Relaxed surfaces of TbAlGe2O7 (P21/c)

Miller indices refer to the conventional cell with roughly a = 7.2 Å, b = 6.5 Å, c = 12.7 Å, beta = 117.6°. A slab's termination, or an adsorbate's site, needn't be the most stable one. Unless it was free, the lattice is the bulk crystal's, which may come from another functional.

A (010) slab (8 Al, 16 Ge, 56 O and 8 Tb atoms), relaxed in r2SCAN+rVV10:
88
Lattice="7.0939 0 0 1.2708 11.1021 0 0 0 28.3676" pbc="T T F"
O 5.588 5.33 7.668
O 4.757 2.383 7.889
O 2.166 6.954 8.111
O 6.657 8.191 8.315
Ge 5.625 3.76 8.477
Al 1.298 8.322 8.601
O 1.715 10.092 8.621
O 4.511 10.939 8.614
Tb 5.255 0.403 8.653
Ge 5.949 6.671 8.844
O 7.084 2.733 8.866
Ge 3.145 10.577 9.574
O 7.079 5.727 9.827
O 4.529 7.12 9.815
Tb 2.36 5.884 9.89
O 4.867 4.245 10.034
O 2.366 3.427 10.201
Ge 0.865 2.558 10.366
O 1.559 8.024 10.394
O 1.276 0.843 10.62
O 4.788 1.451 10.589
Al 3.948 2.985 10.785
O 7.016 10.237 10.881
O 3.669 9.654 10.998
Al 4.387 8.039 11.436
Ge 7.584 8.669 11.581
O 7.042 3.084 11.73
O 6.14 7.743 11.821
Tb 6.07 5.282 11.857
Ge 5.306 0.46 11.964
O 1.162 5.68 12.043
O 3.683 6.406 12.015
O 4.209 3.373 12.448
O 1.33 9.135 13.026
O 4.048 0.276 13.095
O 6.584 0.857 13.112
Tb 3.133 10.76 13.112
Ge 2.393 6.022 13.164
O 4.132 8.707 13.227
O 1.871 2.075 13.439
Al 7.221 2.515 13.529
Ge 3.264 3.043 13.869
O 6.483 4.085 13.876
O 5.595 6.405 14.071
O 2.77 4.697 14.297
O 1.882 7.017 14.492
Ge 5.101 8.059 14.499
Al 1.143 8.587 14.839
O 6.494 9.027 14.929
O 4.233 2.395 15.14
Ge 5.972 5.08 15.204
Tb 5.232 0.342 15.256
O 7.035 1.968 15.342
O 1.781 10.245 15.256
O 4.317 10.826 15.272
O 4.156 7.729 15.919
O 7.202 5.422 16.325
O 4.681 4.696 16.353
Ge 3.059 10.642 16.404
O 2.225 3.359 16.546
Tb 2.294 5.82 16.511
O 1.323 8.018 16.637
Ge 0.781 2.433 16.787
Al 3.978 3.063 16.931
O 4.696 1.448 17.37
O 1.349 0.865 17.487
Al 4.416 8.117 17.583
O 7.089 10.26 17.748
O 3.577 9.651 17.778
O 6.805 3.078 17.974
Ge 7.5 8.544 18.001
O 5.999 7.675 18.167
O 3.498 6.857 18.333
Tb 6.005 5.218 18.477
O 1.286 5.375 18.541
O 3.836 3.982 18.553
Ge 5.219 0.526 18.794
Ge 2.415 4.431 19.524
O 1.28 8.369 19.501
O 6.65 1.01 19.746
Tb 3.11 10.699 19.714
O 3.853 0.163 19.754
Al 7.066 2.78 19.767
Ge 2.74 7.342 19.891
O 1.708 2.911 20.053
O 6.198 4.148 20.257
O 3.607 8.719 20.479
O 2.777 5.773 20.7

A (11-3) slab (12 Al, 24 Ge, 84 O and 12 Tb atoms), relaxed in r2SCAN+rVV10:
132
Lattice="9.6036 0 0 1.8151 15.2262 0 0 0 27.4991" pbc="T T F"
O 1.178 9.475 7.494
O 2.4 0.15 8.221
O 9.004 1.471 8.648
O 7.262 3.762 8.667
Ge 1.359 1.335 8.794
O 1.887 2.986 8.797
Ge 10.653 9.995 9.048
O 7.429 12.232 9.025
O 4.356 4.653 9.113
Tb 6.227 13.901 9.283
Ge 6.085 4.779 9.418
O 6.161 0.223 9.533
O 6.159 6.501 9.509
Ge 7.892 0.343 9.668
Al 8.415 2.973 9.699
O 1.921 11.379 9.724
Al 2.955 3.873 9.837
O 9.014 9.999 9.876
O 9.166 6.484 10.022
O 1.927 8.664 10.135
O 10.464 14.088 10.134
Tb 3.838 7.031 10.178
Tb 7.751 8.066 10.328
O 4.033 13.486 10.264
O 1.048 1.015 10.539
O 2.152 5.316 10.468
Al 7.983 11.478 10.488
O 5.342 8.585 10.699
Al 3.079 12.076 10.746
O 3.845 0.256 10.924
O 7.805 1.698 10.859
O 9.462 3.716 10.866
Ge 10.052 5.389 10.993
O 6.364 4.044 11.113
Ge 4.001 15.014 11.121
O 3.688 3.07 11.297
O 6.651 12.826 11.268
Tb 5.517 1.476 11.575
O 7.179 10.216 11.618
O 4.18 11.06 11.666
Ge 1.55 8.699 11.842
Ge 5.457 9.9 11.807
O 9.154 12.062 11.805
Ge 10.283 13.379 11.782
O 4.586 5.933 12
O 7.355 6.56 12.185
O 2.833 7.558 12.196
O 9.416 8.409 12.236
O 2.266 12.782 12.183
Ge 6.17 5.322 12.321
O 1.598 0.178 12.71
Tb 9.496 1.733 12.687
O 10.009 5.834 12.698
O 9.973 14.809 12.743
O 1.696 10.056 12.882
Ge 6.392 13.327 12.886
Ge 3.199 3.337 12.96
O 7.275 14.867 13.076
Al 8.687 7.107 13.235
O 1.557 3.089 13.291
Al 3.549 6.557 13.447
O 7.112 1.755 13.528
O 5.049 9.592 13.523
O 4.746 13.306 13.481
O 4.304 2.094 13.621
Tb 9.046 10.424 13.582
O 6.176 4.451 13.878
Tb 3.249 11.347 13.917
O 3.369 4.79 13.971
O 7.549 8.465 14.018
O 7.246 12.179 13.976
Al 8.746 15.214 14.052
O 8.923 3.456 14.208
Al 3.609 14.664 14.264
O 5.02 6.904 14.423
Ge 7.281 3.208 14.539
Ge 5.903 8.444 14.613
O 10.599 11.715 14.617
O 0.471 0.711 14.801
Tb 0.984 4.811 14.813
O 8.882 6.367 14.789
O 2.323 6.963 14.756
Ge 4.31 1.223 15.179
O 10.03 8.989 15.316
O 2.879 13.362 15.263
O 9.462 14.213 15.303
O 4.94 15.211 15.314
O 5.894 0.612 15.499
Ge 2.012 8.392 15.717
O 3.141 9.71 15.694
Ge 6.838 11.871 15.692
Ge 10.745 13.072 15.657
O 8.115 10.711 15.833
Tb 4.963 5.069 15.924
O 5.116 11.555 15.881
O 6.792 3.475 16.202
O 5.645 8.945 16.231
O 4.116 2.5 16.386
Ge 8.294 6.757 16.378
Ge 0.428 1.156 16.506
O 1.018 2.829 16.633
O 2.676 4.847 16.64
O 6.635 6.289 16.575
Al 9.216 9.695 16.754
O 6.953 13.186 16.8
O 8.328 1.229 17.031
O 9.432 5.53 16.96
Al 4.313 10.293 17.011
O 8.262 8.286 17.235
Tb 4.544 13.705 17.171
Tb 8.457 14.74 17.321
O 1.831 7.683 17.366
O 10.368 13.107 17.364
O 1.314 0.061 17.477
O 3.281 11.772 17.623
Al 7.525 2.671 17.662
Al 2.065 3.572 17.8
Ge 2.588 6.202 17.831
O 10.374 10.392 17.775
O 4.321 0.044 17.99
O 4.319 6.322 17.966
Ge 4.395 1.766 18.081
Tb 6.069 7.87 18.216
O 6.124 1.892 18.386
O 4.866 9.539 18.474
Ge 1.642 11.776 18.451
O 8.593 3.559 18.703
Ge 9.121 5.21 18.705
O 3.218 2.783 18.832
O 1.476 5.073 18.851
O 8.08 6.395 19.278
O 1.513 12.296 20.005

A (10-2) slab (8 Al, 16 Ge, 56 O and 8 Tb atoms), relaxed in r2SCAN+rVV10:
88
Lattice="6.4735 0 0 0 13.9005 0 0 0 26.3819" pbc="T T F"
O 2.668 6.637 7.738
O 0.569 13.587 7.738
O 6.279 5.39 7.853
O 3.431 12.34 7.853
O 0.973 2.76 8.46
Ge 1.254 6.041 8.525
O 2.264 9.71 8.46
Ge 1.983 12.991 8.525
O 4.329 3.442 8.783
O 5.382 10.392 8.783
Tb 4.435 6.031 8.889
Tb 5.276 12.982 8.889
Al 2.526 3.249 9.155
Al 0.711 10.199 9.155
Ge 5.939 2.834 9.336
Ge 3.772 9.784 9.336
O 2.986 0.162 9.625
O 2.273 4.952 9.614
O 0.251 7.113 9.625
O 0.964 11.902 9.614
O 5.632 1.234 10.044
O 4.078 8.184 10.044
O 6.35 3.911 10.729
O 3.36 10.861 10.729
O 2.482 2.616 10.783
O 0.755 9.566 10.783
Ge 2.582 0.918 11.177
Ge 0.655 7.869 11.177
O 4.342 5.782 11.295
O 5.368 12.733 11.295
O 1.118 0.125 11.689
Al 5.767 0.592 11.734
O 2.118 7.075 11.689
Al 3.944 7.542 11.734
Tb 2.354 4.553 12.052
Ge 5.492 4.651 12.071
Tb 0.883 11.503 12.052
Ge 4.218 11.601 12.071
O 3.953 0.794 12.247
O 5.758 7.745 12.247
O 4.349 3.719 12.914
O 5.361 10.669 12.914
O 0.396 5.079 13.037
O 2.841 12.03 13.037
O 6.078 1.378 13.345
O 3.632 8.328 13.345
O 2.124 2.738 13.468
O 1.112 9.688 13.468
O 2.521 5.663 14.135
O 0.716 12.613 14.135
Ge 0.982 1.806 14.311
Tb 4.12 1.904 14.33
Ge 2.255 8.757 14.311
Tb 5.591 8.854 14.33
Al 0.707 5.865 14.648
Al 2.53 12.815 14.648
O 5.355 6.332 14.693
O 4.355 13.282 14.693
O 2.131 0.675 15.087
O 1.105 7.625 15.087
Ge 3.892 5.539 15.205
Ge 5.819 12.489 15.205
O 3.991 3.841 15.599
O 5.719 10.792 15.599
O 0.123 2.546 15.653
O 3.114 9.496 15.653
O 0.841 5.223 16.338
O 2.395 12.173 16.338
O 4.201 1.505 16.768
O 3.487 6.295 16.757
O 5.509 8.455 16.768
O 6.223 13.245 16.757
Ge 0.535 3.623 17.046
Ge 2.702 10.573 17.046
Al 3.948 3.209 17.227
Al 5.763 10.159 17.227
Tb 2.039 0.426 17.492
Tb 1.198 7.376 17.492
O 2.145 3.015 17.599
O 1.092 9.966 17.599
Ge 5.219 0.417 17.857
O 5.501 3.697 17.922
Ge 4.491 7.367 17.857
O 4.209 10.648 17.922
O 0.194 1.067 18.529
O 3.042 8.018 18.529
O 5.905 6.77 18.644
O 3.805 13.721 18.644

A (011) slab (8 Al, 16 Ge, 56 O and 8 Tb atoms), relaxed in r2SCAN+rVV10:
88
Lattice="7.0939 0 0 1.2708 12.8516 0 0 0 28.0009" pbc="T T F"
O 6.834 7.236 8.186
O 1.055 4.337 8.55
O 4.732 4.959 8.551
O 5.443 10.157 8.683
Ge 0.68 5.904 9.066
Ge 6.071 8.554 9.102
O 2.225 6.81 9.426
O 4.047 12.723 9.403
Al 3.851 6.194 9.469
O 1.834 10.693 9.483
Ge 5.015 3.831 9.822
O 4.655 7.709 9.884
Ge 5.005 11.395 9.948
Tb 2.001 1.761 10.068
O 4.02 2.449 10.066
O 7.091 8.745 10.474
Tb 2.321 8.941 10.523
O 6.359 3.096 10.685
O 6.956 5.734 10.657
Al 8.166 11.61 10.685
O 6.485 12.172 10.665
O 4.158 5.143 10.979
O 4.273 10.418 11.235
O 0.5 0.29 11.467
O 1.793 3.81 11.554
Al 7.17 4.248 11.812
O 2.979 1.021 12.001
Tb 6.078 7.455 11.976
Tb 5.227 1.38 12.074
O 1.473 10.521 12.064
Ge 3.216 4.406 12.319
O 1.147 7.755 12.412
O 3.749 8.319 12.575
Ge 1.756 0.08 12.762
O 6.28 5.359 12.921
Al 4.368 10.002 13.034
O 6.993 2.826 13.096
O 4.262 3.273 13.068
O 6.099 9.525 13.192
Ge 2.478 7.422 13.4
O 2.912 5.697 13.477
Ge 7.576 10.405 13.473
O 3.621 11.517 13.582
O 7.121 12.121 13.665
O 1.243 0.73 14.336
O 4.744 1.334 14.419
Ge 0.789 2.447 14.528
O 5.453 7.154 14.524
Ge 5.887 5.43 14.601
O 2.266 3.326 14.808
O 4.103 9.578 14.933
O 1.372 10.025 14.905
Al 3.996 2.85 14.966
O 2.085 7.493 15.08
Ge 6.609 12.771 15.239
O 4.616 4.532 15.425
O 7.218 5.096 15.589
Ge 5.148 8.445 15.682
O 6.891 2.33 15.937
Tb 3.137 11.471 15.927
Tb 2.287 5.397 16.025
O 5.386 11.83 16
Al 1.195 8.604 16.189
O 6.572 9.042 16.447
O 7.865 12.561 16.534
O 4.091 2.433 16.766
O 4.206 7.708 17.022
O 1.879 0.679 17.336
Al 0.199 1.242 17.316
O 1.409 7.117 17.344
O 2.006 9.756 17.316
Tb 6.044 3.911 17.477
O 1.273 4.106 17.527
O 4.345 10.403 17.935
Tb 6.364 11.091 17.933
Ge 3.36 1.456 18.053
O 3.71 5.143 18.117
Ge 3.35 9.021 18.179
O 6.531 2.158 18.518
Al 4.514 6.658 18.532
O 4.317 0.129 18.598
O 6.139 6.042 18.575
Ge 2.294 4.298 18.899
Ge 7.685 6.948 18.935
O 2.922 2.695 19.318
O 3.632 7.893 19.45
O 7.31 8.515 19.451
O 1.53 5.616 19.815

A (12-1) slab (16 Al, 32 Ge, 112 O and 16 Tb atoms), relaxed in r2SCAN+rVV10 with the first 82 atoms held:
176
Lattice="11.1746 0 0 -1.6134 15.5112 0 0 0 28.8958" pbc="T T F"
Al 7.726 3.6 12.04
O 8.296 7.045 11.994
O 5.382 9.827 12.004
O 6.005 4.195 12.17
O 3.18 8.64 12.188
Al 1.736 7.61 12.328
Ge 6.941 10.695 12.258
O 9.652 11.84 12.321
O 10.17 1.114 12.443
O 1.304 10.887 12.382
O 6.488 14.801 12.46
O 3.112 3.485 12.686
Ge 0.95 14.77 12.687
Ge 5.48 5.787 12.759
Ge 9.265 13.426 12.813
Tb 4.468 13.607 12.802
O 7.508 2.043 12.89
Tb 10.277 5.661 12.89
O 1.518 5.95 12.955
O 8.044 9.561 12.999
Ge 0.296 2.085 13.141
Tb -0.716 9.85 13.065
O 2.053 13.468 13.064
Tb 5.093 1.904 13.152
Ge 4.081 9.724 13.195
Ge 8.611 0.741 13.267
O 6.449 12.026 13.268
O 3.073 0.71 13.494
O -0.609 14.397 13.511
O -0.091 3.672 13.633
O 8.257 4.624 13.573
Al 7.825 7.901 13.626
Ge 2.62 4.816 13.696
O 6.381 6.871 13.766
O 3.556 11.316 13.784
Al 1.835 11.911 13.914
O 4.179 5.684 13.951
O 1.265 8.466 13.96
O 5.9 0.043 14.177
O 9.546 7.612 14.163
O 8.364 13.483 14.291
O 0.39 11.134 14.605
O 0.821 1.494 14.733
O 4.468 9.063 14.719
O 9.103 0.64 14.936
O 6.189 3.422 14.945
Al 6.92 12.706 14.982
O 3.987 2.235 15.13
O 5.199 13.302 15.112
Ge 7.748 4.29 15.199
Al 2.543 1.205 15.269
O 2.111 4.483 15.323
O 10.459 5.435 15.262
O 7.295 8.397 15.402
O 9.363 10.221 15.385
Ge 1.757 8.365 15.628
O 2.306 12.591 15.627
Tb 5.274 7.202 15.744
Ge 4.674 14.894 15.701
Ge 10.072 7.021 15.754
O 6.701 11.149 15.832
Tb 9.471 14.768 15.831
O 8.85 3.156 15.941
O 0.711 15.057 15.896
Tb 0.091 3.445 16.006
O 2.86 7.064 16.006
Ge 4.888 3.319 16.136
Tb 4.287 11.01 16.093
Ge -0.51 11.191 16.083
O 7.255 5.622 16.21
Ge 7.804 9.848 16.209
O 2.266 9.816 16.435
O 0.198 7.992 16.453
O 7.45 13.73 16.514
Al 8.632 1.497 16.568
O -0.898 12.778 16.575
Ge 1.813 13.923 16.638
O 7.188 0.467 16.707
O 4.362 4.911 16.725
O 2.072 2.062 16.901
Al 2.641 5.507 16.856
O 3.372 14.791 16.892
O 8.461 10.943 8.428
O 3.461 12.93 8.513
O 8.97 2.951 8.637
O 6.324 1.034 8.899
O 3.419 6.373 8.897
O -0.7 14.125 8.97
O 2.095 15.353 9.066
O 5.353 10.655 9.243
O 0.181 5.156 9.267
Al 7.121 10.312 9.281
Ge 7.827 1.829 9.438
O 0.288 2.406 9.505
Ge 1.894 5.729 9.497
Al 1.002 14.024 9.474
Ge 10.312 3.675 9.647
O 9.526 7.332 9.552
Ge 4.532 12.248 9.581
O 7.013 5.802 9.685
O 6.858 8.582 9.804
Tb 9.718 11.905 9.835
O 8.876 0.448 9.942
O 2.589 9.86 9.873
O 0.922 12.302 9.949
Ge 4.923 0.65 9.978
Tb 5.194 4.692 9.954
Tb 4.313 8.606 10.089
Tb 0.182 0.327 10.163
O 2.664 4.348 10.254
Ge 7.869 7.187 10.27
O 1.392 7.304 10.334
Ge -0.326 8.129 10.358
O 7.052 2.978 10.489
O -0.538 9.832 10.53
O 5.694 13.315 10.469
O 4.195 2.23 10.593
Ge 2.015 11.211 10.784
O 7.602 11.17 10.763
Al 6.933 14.436 10.81
Al 2.603 2.843 11.116
O 0.485 14.837 11.054
O 9.488 4.105 11.229
O 3.586 12.042 11.17
O 8.649 13.988 11.195
O 4.821 6.448 11.292
O 5.339 0.038 11.578
O 1.316 1.821 11.742
O -0.129 7.771 12.09
O 10.496 1.335 16.806
O 9.052 7.285 17.154
O 5.029 9.068 17.318
O 5.547 2.658 17.604
O 0.88 5.002 17.666
O 0.105 10.63 17.701
O 5.169 12.575 17.726
Al 7.765 6.263 17.78
O 8.269 9.78 17.842
Al 1.821 10.181 18.086
O 1.152 13.447 18.133
Ge 6.739 13.407 18.111
O 6.173 6.877 18.303
O 3.316 6.128 18.406
O 3.061 11.303 18.427
O 9.293 14.785 18.366
Ge 10.694 0.977 18.538
O 8.976 1.803 18.562
Ge 2.499 1.92 18.626
O 7.703 4.758 18.642
Tb 10.186 8.78 18.733
Tb 6.054 0.5 18.807
Tb 5.174 4.414 18.942
Ge 5.445 8.456 18.918
O 7.832 12.316 18.947
O 1.492 8.659 18.953
O 6.166 14.758 19.023
O 3.51 0.524 19.092
Tb -0.964 12.713 19.06
O 3.355 3.304 19.211
Ge 0.056 5.431 19.249
O 0.842 1.774 19.343
Ge 4.222 12.37 19.315
Ge 8.474 3.378 19.399
O 10.08 6.701 19.391
Al 7.752 10.594 19.422
Ge 2.541 7.278 19.458
O 10.187 3.95 19.629
Al 1.633 14.306 19.615
O 3.402 13.962 19.653
O 6.659 9.265 19.83
O 9.454 10.492 19.926
O 6.949 2.734 19.998
O 4.044 8.073 19.997
O 1.398 6.155 20.259
O 5.293 11.688 20.383
O 0.293 13.675 20.468

A (110) slab (12 Al, 24 Ge, 84 O and 12 Tb atoms), relaxed in r2SCAN+rVV10 with the first 46 atoms held:
132
Lattice="9.6036 0 0 -4.3013 11.7755 0 0 0 28.5243" pbc="T T F"
O 6.582 4.499 11.818
O 3.084 8.87 12.198
Tb 4.187 0.332 12.415
Al 2.733 3.32 12.498
Tb 6.733 6.822 12.527
O 0.49 9.815 12.46
O 1.92 4.889 12.702
O 5.875 9.023 12.744
O -2.416 11.367 12.757
Al 7.78 3.686 12.865
O 8.184 1.967 13.084
O 1.036 7.197 13.132
O 4.325 11.273 13.109
O 4.451 6.544 13.179
Ge 4.295 9.481 13.299
O 4.096 2.566 13.375
O 1.381 2.469 13.532
O -1.075 5.183 13.593
Ge 0.659 5.56 13.682
Ge 0.266 8.697 13.769
O 5.913 0.405 13.89
Ge 7.601 0.622 14.008
O -1.348 8.146 14.129
O 6.65 3.63 14.395
Ge -2.299 11.153 14.516
O -0.611 11.371 14.634
Ge 5.037 3.079 14.755
Ge 4.643 6.215 14.842
O 6.377 6.592 14.931
O 3.921 9.306 14.992
O 1.207 9.209 15.149
Ge 1.007 2.294 15.225
O 0.852 5.232 15.345
O 0.977 0.502 15.415
O 4.267 4.578 15.392
O -2.881 9.809 15.441
Al -2.477 8.09 15.659
O 7.718 0.409 15.768
O -0.573 2.753 15.78
O 3.382 6.886 15.822
Tb -1.431 4.954 15.998
Al 2.57 8.456 16.026
O 4.812 1.961 16.065
Tb 1.115 11.443 16.109
O 2.218 2.906 16.326
O -1.28 7.276 16.707
O 4.934 11.589 7.806
Tb 8.438 1.726 8.121
O 6.533 6.708 8.222
O 0.423 10.399 8.242
O 6.359 1.189 8.305
Tb 1.784 8.732 8.302
O 4.683 8.788 8.297
O 2.705 0.689 8.439
O -0.194 7.63 8.383
O -2.436 9.814 8.355
O 3.199 3.336 8.537
O -1.099 4.102 8.577
Ge 5.509 10.3 8.768
O 3.469 6.475 8.88
Ge -1.095 10.819 8.873
Al 7.283 5.343 8.959
Ge 5.107 7.251 9.036
O 5.821 4.397 9.204
Al 3.063 4.834 9.316
Ge 2.409 2.071 9.397
O 0.662 2.447 9.429
O 2.778 9.79 9.718
O 1.447 5.154 9.924
Ge 6.402 0.851 9.982
Ge -0.019 4.213 10.013
Ge -0.551 7.589 10.047
O 8.083 1.271 10.261
O -1.197 5.902 10.354
O -3.894 10.741 10.495
O 1.124 8.032 10.571
O -1.181 10.88 10.639
Ge 5.411 3.791 10.748
O 5.187 7.046 10.771
O 5.322 2.056 10.87
O 3.757 4.41 11.05
O -1.787 8.33 11.124
O 1.576 11.468 11.137
O 2.49 2.002 11.211
Al 1.825 9.697 11.18
Tb 2.925 6.739 11.54
Al -2.574 9.985 11.481
O -0.438 3.538 11.559
Tb 0.192 1.183 11.664
Tb 5.11 10.593 16.86
Al 7.876 1.791 17.043
Tb 2.377 5.036 16.984
O 5.74 8.237 16.965
Al 3.477 2.079 17.345
O 2.812 9.774 17.314
O 3.726 0.308 17.387
O 7.089 3.445 17.4
O 1.545 7.366 17.474
O -0.02 9.719 17.654
O 0.115 4.73 17.753
Ge -0.108 7.984 17.776
O 6.483 0.895 17.885
O 9.197 1.035 18.029
O 4.179 3.743 17.954
O 6.499 5.874 18.17
O -2.78 10.505 18.263
Ge 5.853 4.187 18.477
Ge 5.321 7.562 18.511
Ge -1.1 10.924 18.543
O 3.856 6.621 18.6
O 2.524 1.985 18.806
O 4.64 9.328 19.095
Ge 2.894 9.705 19.127
Al 2.239 6.941 19.209
O -0.518 7.379 19.321
Ge 0.196 4.524 19.488
O 1.833 5.3 19.645
Al -1.981 6.433 19.565
Ge 6.397 0.957 19.651
Ge -0.207 1.476 19.757
O 6.401 7.673 19.948
O 2.103 8.44 19.987
O 5.496 4.145 20.141
O 2.597 11.086 20.086
O 7.738 1.961 20.17
O 0.62 2.987 20.227
Tb 3.518 3.044 20.222
O -1.057 10.587 20.219
O 4.88 1.376 20.282
O -1.231 5.068 20.303
Tb -3.136 10.05 20.403
O 0.368 0.187 20.719

A (10-3) slab (12 Al, 24 Ge, 84 O and 12 Tb atoms), relaxed in r2SCAN+rVV10 with the first 52 atoms held:
132
Lattice="6.4735 0 0 0 19.0322 0 0 0 28.7845" pbc="T T F"
O 1.19 7.852 11.947
O 5.365 4.306 12.245
Al 5.823 8.241 12.23
O 6.453 14.86 12.237
O 1.108 3.203 12.402
O 0.02 11.68 12.409
Al 0.651 18.3 12.416
O 2.889 5.668 12.747
O 5.284 18.688 12.7
O 4.003 8.382 12.818
Ge 2.217 2.027 12.946
O 4.01 16.04 12.949
Ge 3.81 17.773 12.865
Tb 5.52 2.195 13.071
O 1.018 0.784 13.364
O 4.255 13.359 13.352
Tb 2.283 11.949 13.644
Ge 5.454 12.117 13.77
O 0.773 17.136 13.767
O 0.766 5.762 13.897
Ge 0.573 15.402 13.851
O 6.126 8.475 13.968
O 2.047 14.488 14.016
O 3.257 2.463 14.306
O 4.345 10.941 14.314
Al 3.888 14.876 14.299
Al 2.586 5.902 14.485
O 2.129 9.838 14.471
O 3.216 18.315 14.478
O 4.427 6.291 14.769
O 0.348 12.303 14.817
Ge 5.9 5.376 14.934
O 5.708 15.017 14.887
O 5.7 3.643 15.018
Ge 1.019 8.662 15.015
Tb 4.19 8.83 15.14
O 5.456 0.962 15.421
O 2.219 7.42 15.433
Tb 0.954 18.584 15.714
O 2.463 4.739 15.836
Ge 4.256 18.752 15.839
Ge 2.664 3.005 15.92
O 2.471 12.397 15.966
O 3.585 15.11 16.037
O 1.19 2.091 16.085
Al 5.823 2.479 16.368
O 6.453 9.099 16.376
O 5.365 17.576 16.383
O 0.02 5.918 16.547
O 1.108 16.473 16.54
Al 0.651 12.538 16.554
O 5.284 12.926 16.838
O 2.285 4.704 7.72
O 3.446 7.514 7.838
O 0.591 8.714 8.133
O 5.382 5.375 8.21
O 0.401 17.756 8.294
Al 0.715 5.063 8.457
Ge 3.802 4.555 8.596
Ge 2.012 7.921 8.699
O 4.22 2.93 8.971
Tb 5.287 7.797 9.045
O 0.993 6.54 9.394
Ge 5.596 17.784 9.449
O 4.253 18.998 9.403
Tb 2.248 17.642 9.603
O 0.663 3.983 9.843
O 1.008 11.32 9.779
O 4.468 16.485 9.81
O 2.052 1.334 9.863
O 6.106 13.788 9.983
Al 3.969 1.591 10.071
O 3.053 8.557 10.08
O 3.312 5.265 10.217
Ge 0.783 2.358 10.341
O 4.361 11.779 10.25
O 2.154 15.496 10.272
Al 2.59 11.59 10.516
Ge 5.989 11.166 10.68
O 5.789 1.658 10.827
O 5.699 9.406 10.849
Ge 1.009 14.33 10.84
O 0.299 17.829 10.791
Tb 4.308 14.625 10.996
O 5.413 6.743 11.275
O 2.314 13.167 11.338
Tb 0.954 5.511 11.603
Ge 4.245 5.458 11.686
Ge 2.657 8.798 11.796
O 2.478 18.179 11.839
O 3.576 1.894 11.861
O 2.516 10.528 11.903
O 3.995 2.6 16.945
O 3.958 10.251 16.881
O 2.897 18.884 16.924
Ge 3.817 11.98 16.988
Ge 2.228 15.32 17.099
Tb 5.519 15.268 17.182
O 4.159 7.612 17.446
O 1.061 14.036 17.509
Tb 2.166 6.153 17.788
Ge 5.464 6.448 17.944
O 0.774 11.373 17.935
O 0.685 0.089 17.958
O 6.175 2.949 17.993
Ge 0.485 9.613 18.104
Al 3.883 9.189 18.268
Ge 5.691 18.421 18.443
O 4.32 5.282 18.513
O 2.112 9 18.534
O 3.161 15.514 18.568
Al 2.504 0.155 18.714
O 3.421 12.221 18.705
O 0.367 6.99 18.801
O 4.422 0.412 18.922
O 5.811 16.796 18.942
O 2.006 4.293 18.975
O 5.466 9.459 19.006
Tb 4.226 3.137 19.182
Ge 0.878 2.994 19.335
O 2.22 1.781 19.382
O 5.481 14.239 19.39
Tb 1.186 12.982 19.739
O 2.254 17.849 19.813
Ge 4.461 12.857 20.085
Ge 2.671 16.224 20.188
Al 5.759 15.715 20.328
O 6.073 3.022 20.491
O 1.092 15.403 20.574
O 5.883 12.065 20.651
O 3.027 13.265 20.947
O 4.189 16.075 21.065
